Relaxed structures: Pnma LaYO3(001) on F-43m HfPdSn(110)

1 cell of LaYO3(001) on 2 of HfPdSn(110), with [100] along [001]; the film is strained by +5.0% and +3.7% in the plane and −3.7% along its normal. The learned potential PET-MAD placed the film on the substrate, for up to three pairs of terminations. DFT then relaxed up to 6 Å on each side of the interface, with the rest of the substrate held and the rest of the film rigid, and the same atoms of each slab alone.

The interface (20 Hf, 14 La, 42 O, 20 Pd, 20 Sn and 14 Y atoms), relaxed in r2SCAN+rVV10:
130
Lattice="0 6.301 0 -8.911 0 0 0 0 53.76" pbc="T T F"
Sn -6.681 6.199 6.583
Sn -2.226 6.199 6.583
Pd -8.91 1.553 6.863
Pd -4.455 1.553 6.863
Hf -6.679 3.116 6.895
Hf -2.224 3.116 6.895
Hf -8.909 0.003 8.964
Hf -4.453 0.003 8.964
Sn -4.455 3.163 9.015
Sn 0 3.163 9.015
Pd -6.684 4.73 9.039
Pd -2.228 4.73 9.039
Sn -6.683 0 11.242
Sn -2.228 0 11.242
Pd -4.455 1.575 11.242
Pd 0 1.575 11.242
Hf -6.683 3.151 11.242
Hf -2.228 3.151 11.242
Hf -4.455 0 13.469
Hf 0 0 13.469
Sn -4.455 3.151 13.469
Sn 0 3.151 13.469
Pd -6.683 4.726 13.469
Pd -2.228 4.726 13.469
Sn -6.683 0 15.697
Sn -2.228 0 15.697
Pd -4.455 1.575 15.697
Pd 0 1.575 15.697
Hf -6.683 3.151 15.697
Hf -2.228 3.151 15.697
Hf -4.455 0 17.925
Hf 0 0 17.925
Sn -4.455 3.151 17.925
Sn 0 3.151 17.925
Pd -6.683 4.726 17.925
Pd -2.228 4.726 17.925
Sn -6.683 0 20.153
Sn -2.228 0 20.153
Pd -4.455 1.575 20.153
Pd 0 1.575 20.153
Hf -6.683 3.151 20.153
Hf -2.228 3.151 20.153
Hf -4.452 0.006 22.378
Hf -0.002 0.002 22.38
Sn -4.451 3.158 22.379
Sn -0.004 3.163 22.364
Pd -6.683 4.731 22.376
Pd -2.228 4.732 22.389
Sn -6.651 0.012 24.582
Sn -2.257 0.001 24.616
Pd -4.452 1.58 24.582
Pd -0.003 1.58 24.563
Hf -6.693 3.158 24.609
Hf -2.217 3.164 24.639
Pd -6.662 4.653 26.729
Hf -8.891 6.173 26.69
Pd -2.23 4.65 26.805
Hf -4.469 0.009 26.945
Sn -4.463 2.995 26.923
Sn -8.893 3.082 26.888
O -3.181 6.069 28.516
O -5.825 6.179 28.456
O -8.845 0.233 28.624
La -2.079 1.712 29.125
La -6.867 1.704 29.341
Y -8.591 4.622 29.729
Y -4.567 4.659 29.689
O -6.603 4.045 30.392
O -0.501 2.728 30.589
O -3.588 2.808 30.629
O -0.448 5.647 31.446
O -6.654 0.981 31.547
O -3.983 5.635 31.506
Y -4.357 1.407 32.308
La -2.171 4.213 32.285
Y -8.882 1.387 32.366
La -6.575 4.938 32.65
O -2.163 1.767 33.093
O -5.033 3.245 33.506
O -8.172 3.261 33.507
O -5.067 0.146 34.103
O -8.176 0.189 34.135
O -2.147 4.961 34.484
La -6.611 1.772 35.068
Y -8.831 4.586 35.219
Y -4.377 4.586 35.215
La -2.145 1.096 35.366
O -6.611 4.211 35.949
O -3.7 2.716 36.325
O -0.588 2.685 36.304
O -3.692 5.871 36.93
O -0.581 5.833 36.958
O -6.611 1.062 37.309
La -2.144 4.245 37.893
Y -8.834 1.433 38.041
Y -4.378 1.435 38.043
La -6.61 4.923 38.191
O -2.149 1.81 38.776
O -8.173 3.338 39.127
O -5.059 3.302 39.151
O -5.067 0.146 39.754
O -8.176 0.189 39.786
O -2.147 4.961 40.135
La -6.611 1.772 40.719
Y -8.831 4.586 40.87
Y -4.377 4.586 40.866
La -2.145 1.096 41.017
O -6.611 4.211 41.601
O -3.7 2.716 41.976
O -0.588 2.685 41.955
O -0.581 5.833 42.609
O -3.692 5.871 42.581
O -6.605 1.102 43.017
La -2.15 4.189 43.525
Y -8.822 1.409 43.714
Y -4.391 1.416 43.71
La -6.62 4.943 43.897
O -2.151 1.761 44.444
O -8.572 3.546 44.472
O -4.659 3.552 44.469
O -8.105 0.104 45.477
O -5.103 0.106 45.48
O -2.155 4.985 46.161
Y -8.842 4.303 46.405
Y -4.382 4.311 46.401
La -2.158 1.197 46.628
La -6.603 1.577 46.649
O -6.612 3.903 46.601
O -4.132 2.281 47.2
O -0.188 2.278 47.203

The strained slab of Pnma LaYO3(001) alone (14 La, 42 O and 14 Y atoms), relaxed in r2SCAN+rVV10:
70
Lattice="0 6.301 0 -8.911 0 0 0 0 32" pbc="T T F"
O -8.567 0.544 6.843
O -4.634 0.541 6.838
La -2.146 1.252 7.432
La -6.599 1.625 7.422
O -2.143 5.23 7.43
Y -8.826 4.821 7.66
Y -4.373 4.819 7.655
O -6.6 4.177 7.931
O -3.678 2.751 8.555
O -0.62 2.756 8.558
O -6.602 1.064 9.597
O -4.085 5.602 9.574
O -0.2 5.604 9.582
La -2.144 4.214 10.165
Y -8.832 1.442 10.334
Y -4.372 1.437 10.332
La -6.597 4.954 10.527
O -2.148 1.757 10.997
O -8.135 3.267 11.466
O -5.062 3.255 11.472
O -8.171 0.2 12.089
O -5.062 0.157 12.058
O -2.142 4.971 12.439
La -6.605 1.783 13.023
Y -8.826 4.597 13.174
Y -4.372 4.597 13.17
La -2.14 1.107 13.321
O -6.605 4.222 13.904
O -3.695 2.727 14.28
O -0.582 2.696 14.259
O -0.576 5.844 14.913
O -3.687 5.882 14.885
O -6.606 1.073 15.264
La -2.139 4.256 15.848
Y -8.828 1.444 15.996
Y -4.373 1.445 15.998
La -6.605 4.934 16.146
O -2.143 1.821 16.731
O -8.168 3.348 17.082
O -5.054 3.313 17.106
O -8.171 0.2 17.741
O -5.062 0.157 17.709
O -2.142 4.971 18.09
La -6.605 1.783 18.674
Y -8.826 4.597 18.825
Y -4.372 4.597 18.821
La -2.14 1.107 18.972
O -6.605 4.222 19.555
O -3.695 2.727 19.931
O -0.582 2.696 19.91
O -3.687 5.882 20.536
O -0.576 5.844 20.564
O -6.599 1.113 20.972
La -2.145 4.2 21.48
Y -8.817 1.419 21.669
Y -4.386 1.427 21.665
La -6.614 4.954 21.852
O -2.146 1.772 22.399
O -8.566 3.557 22.427
O -4.653 3.563 22.424
O -8.1 0.115 23.432
O -5.098 0.117 23.434
O -2.15 4.996 24.116
Y -8.837 4.314 24.36
Y -4.377 4.321 24.356
La -2.153 1.208 24.582
La -6.597 1.588 24.604
O -6.607 3.914 24.556
O -4.126 2.292 25.155
O -0.183 2.289 25.158
